Relaxed point defects in MgTe (P63/mmc)

Each is one defect in a periodic cell, named by the atoms that it adds and removes. Nearby atoms may have rearranged, and its site needn't be the most stable one. Unless it was free, the lattice is the bulk crystal's, which may come from another functional.

One interstitial H atom (HMg16Te16), relaxed in r2SCAN with the lattice free:
33
Lattice="4.2295 7.2925 0 4.227 -7.2912 0 0 0 -13.7578" pbc="T T T"
Te 2.117 -1.2 -12.068
Te 6.37 -1.202 -12.072
Te 4.247 2.451 -12.103
Te 4.246 -4.859 -12.01
Mg 2.099 -3.617 -10.355
Mg 4.247 -0.085 -10.423
Mg 2.167 3.677 -10.356
Mg 4.236 -7.263 -10.322
H 4.273 -6.249 -8.62
Te 4.246 -2.477 -8.62
Te 2.394 1.27 -8.62
Te 6.107 1.265 -8.62
Te 4.248 4.936 -8.62
Mg 4.236 -7.263 -6.918
Mg 2.099 -3.617 -6.885
Mg 2.167 3.677 -6.884
Mg 4.247 -0.085 -6.817
Te 4.246 -4.859 -5.231
Te 2.117 -1.2 -5.172
Te 6.37 -1.202 -5.169
Te 4.247 2.451 -5.138
Mg 4.244 -7.257 -3.457
Mg 2.117 -3.635 -3.455
Mg 2.147 3.655 -3.454
Mg 4.244 0.012 -3.442
Te 4.245 -2.435 -1.741
Te 2.126 1.231 -1.741
Te 6.365 1.232 -1.741
Te 4.247 4.9 -1.741
Mg 4.244 -7.257 -0.025
Mg 2.117 -3.635 -0.027
Mg 4.244 0.012 -0.041
Mg 2.147 3.655 -0.028
